Relaxed surfaces of Sb4O4BrF3 (Pc)

Miller indices refer to the conventional cell with roughly a = 15.4 Å, b = 5.0 Å, c = 5.6 Å, beta = 103.3°. A slab's termination, or an adsorbate's site, needn't be the most stable one. Unless it was free, the lattice is the bulk crystal's, which may come from another functional.

A (100) slab (2 Br, 6 F, 8 O and 8 Sb atoms), relaxed in r2SCAN+rVV10 with the first 8 atoms held:
24
Lattice="4.9599 0 0 0 5.6485 0 0 0 27.0942" pbc="T T F"
Sb 3.482 2.483 11.912
Sb 1.477 5.307 11.912
F 1.935 2.026 13.103
F 3.025 4.85 13.103
F 4.432 1.48 14.566
F 0.528 4.304 14.566
Sb 1.001 1.021 15.808
Sb 3.959 3.845 15.808
Br 1.056 0.691 7.154
Br 3.904 3.515 7.154
Sb 3.969 0.57 8.926
Sb 0.991 3.394 8.926
O 4.789 2.113 9.957
O 0.171 4.937 9.957
O 2.762 0.854 10.928
O 2.198 3.678 10.928
O 0.319 2.67 16.767
O 4.641 5.494 16.767
O 2.172 1.279 17.849
O 2.788 4.103 17.849
Sb 3.459 0.105 18.823
Sb 1.501 2.93 18.823
F 3.027 2.427 20.01
F 1.933 5.251 20.01

A (100) slab (2 Br, 6 F, 8 O and 8 Sb atoms), relaxed in r2SCAN+rVV10 with the first 8 atoms held:
24
Lattice="4.9599 0 0 0 5.6485 0 0 0 27.996" pbc="T T F"
Sb 1.505 1.66 11.389
Sb 3.454 4.484 11.389
F 3.082 1.167 12.528
F 1.878 3.991 12.528
Br 1.038 0.673 14.893
Br 3.922 3.498 14.893
Sb 3.956 0.564 16.68
Sb 1.004 3.389 16.68
F 4.376 0.243 7.226
F 0.584 3.068 7.226
Sb 3.987 2.578 8.387
Sb 0.973 5.402 8.387
O 0.295 1.396 9.38
O 4.665 4.22 9.38
O 2.18 0.016 10.397
O 2.78 2.84 10.397
O 4.773 2.119 17.708
O 0.187 4.943 17.708
O 2.739 0.853 18.657
O 2.221 3.678 18.657
Sb 3.46 2.473 19.662
Sb 1.5 5.298 19.662
F 1.891 2.012 20.816
F 3.069 4.836 20.816
